Relaxed crystal structures

Co3Ni (Pm-3m), relaxed in r2SCAN:
{"group": "Pm-3m", "cell": {"a": 3.498}, "sites": [["Ni", "1a", 0, 0, 0], ["Co", "3c", 0, 0.5, 0.5]]}

Co3Zn (Pm-3m), relaxed in r2SCAN:
{"group": "Pm-3m", "cell": {"a": 3.575}, "sites": [["Zn", "1a", 0, 0, 0], ["Co", "3c", 0, 0.5, 0.5]]}

FeCo3 (Pm-3m), relaxed in r2SCAN:
{"group": "Pm-3m", "cell": {"a": 3.536}, "sites": [["Fe", "1a", 0, 0, 0], ["Co", "3c", 0, 0.5, 0.5]]}

Co3Cu (Pm-3m), relaxed in r2SCAN:
{"group": "Pm-3m", "cell": {"a": 3.533}, "sites": [["Cu", "1a", 0, 0, 0], ["Co", "3c", 0, 0.5, 0.5]]}
